Relaxed structures: P63/mmc Mg(10-10) on Cmc21 Ge2ON2(010)

3 cells of Mg(10-10) on 1 of Ge2ON2(010), with [0001] along [001]; the film is strained by −1.3% and −2.4% in the plane and +1.2% along its normal. The learned potential PET-MAD placed the film on the substrate, for up to three pairs of terminations. DFT then relaxed up to 6 Å on each side of the interface, with the rest of the substrate held and the rest of the film rigid, and the same atoms of each slab alone.

The interface (Ge28Mg30N28O14), relaxed in r2SCAN+rVV10:
100
Lattice="5.1091 0 0 0 9.3015 0 0 0 46.08" pbc="T T F"
O 3.156 0.003 6.59
N 0.742 1.792 7.223
N 0.745 7.508 7.226
Ge 2.404 1.405 7.384
Ge 2.405 7.902 7.383
N 3.365 1.955 8.767
N 3.366 7.345 8.764
Ge 0.056 1.617 8.886
Ge 0.057 7.69 8.887
O 3.008 4.651 9.472
O 0.296 0.002 9.594
Ge 2.566 3.051 10.02
Ge 2.565 6.25 10.019
N 0.783 2.75 10.144
N 0.782 6.555 10.144
N 3.338 2.751 11.643
N 3.337 6.552 11.641
Ge 0.023 3.03 11.781
Ge 0.021 6.271 11.781
O 3.016 0 12.338
O 0.462 4.651 12.302
Ge 2.571 1.621 12.863
Ge 2.571 7.68 12.863
N 0.777 1.909 13.01
N 0.777 7.392 13.01
N 3.332 1.909 14.504
N 3.332 7.392 14.504
Ge 0.016 1.621 14.651
Ge 0.016 7.68 14.651
O 0.462 0 15.176
O 3.016 4.651 15.212
Ge 2.571 3.03 15.737
Ge 2.571 6.272 15.737
N 0.777 2.742 15.884
N 0.777 6.56 15.884
N 3.332 2.742 17.377
N 3.332 6.56 17.377
Ge 0.016 3.03 17.524
Ge 0.016 6.272 17.524
O 0.462 4.651 18.049
O 3.016 0 18.085
Ge 2.571 1.621 18.61
Ge 2.571 7.68 18.61
N 0.777 1.909 18.757
N 0.777 7.392 18.757
N 3.332 1.909 20.25
N 3.332 7.392 20.25
Ge 0.016 1.621 20.398
Ge 0.016 7.68 20.398
O 0.462 0 20.923
O 3.016 4.651 20.959
Ge 2.571 3.034 21.476
Ge 2.571 6.269 21.481
N 0.775 2.762 21.609
N 0.778 6.562 21.635
N 3.324 2.765 23.125
N 3.323 6.527 23.133
Ge 0.012 3.041 23.243
Ge 0.013 6.286 23.275
O 2.803 9.286 23.566
O 0.428 4.658 23.816
Ge 2.557 1.573 24.288
Ge 2.561 7.705 24.307
N 0.756 1.921 24.471
N 0.76 7.386 24.531
N 3.29 1.62 25.967
N 3.297 7.577 25.988
Ge 0.03 1.894 26.177
Ge 0.055 7.548 26.247
O 0.606 0.124 26.765
Mg 2.65 9.232 27.065
Mg 2.709 6.019 27.259
Mg 2.59 2.947 27.355
Mg 0.088 3.919 28.43
Mg 0.263 0.709 28.737
Mg 0.256 6.833 28.831
Mg 2.686 4.58 30.097
Mg 2.801 1.435 30.201
Mg 2.794 7.685 30.183
Mg 0.213 2.788 31.308
Mg 0.222 8.958 31.448
Mg 0.169 5.828 31.489
Mg 2.752 2.826 33.186
Mg 2.752 5.926 33.186
Mg 2.752 9.027 33.186
Mg 0.197 1.274 34.123
Mg 0.197 4.375 34.123
Mg 0.197 7.476 34.123
Mg 2.755 1.275 35.96
Mg 2.755 4.375 35.96
Mg 2.755 7.476 35.96
Mg 0.199 2.825 36.866
Mg 0.199 5.925 36.866
Mg 0.199 9.026 36.866
Mg 2.756 2.82 38.758
Mg 2.756 5.921 38.758
Mg 2.756 9.021 38.758
Mg 0.202 1.271 39.594
Mg 0.202 4.371 39.594
Mg 0.202 7.472 39.594

The strained slab of P63/mmc Mg(10-10) alone (Mg30), relaxed in r2SCAN+rVV10:
30
Lattice="5.1091 0 0 0 9.3015 0 0 0 25.6" pbc="T T F"
Mg 2.742 2.919 6.799
Mg 2.742 6.02 6.799
Mg 2.742 9.12 6.799
Mg 0.187 1.369 7.631
Mg 0.187 4.469 7.631
Mg 0.187 7.57 7.631
Mg 2.74 1.37 9.544
Mg 2.74 4.471 9.544
Mg 2.74 7.571 9.544
Mg 0.185 2.92 10.457
Mg 0.185 6.021 10.457
Mg 0.185 9.121 10.457
Mg 2.739 2.92 12.33
Mg 2.739 6.021 12.33
Mg 2.739 9.121 12.33
Mg 0.184 1.369 13.268
Mg 0.184 4.47 13.268
Mg 0.184 7.57 13.268
Mg 2.742 1.369 15.105
Mg 2.742 4.47 15.105
Mg 2.742 7.57 15.105
Mg 0.186 2.92 16.01
Mg 0.186 6.02 16.01
Mg 0.186 9.121 16.01
Mg 2.743 2.915 17.903
Mg 2.743 6.015 17.903
Mg 2.743 9.116 17.903
Mg 0.189 1.366 18.739
Mg 0.189 4.466 18.739
Mg 0.189 7.567 18.739
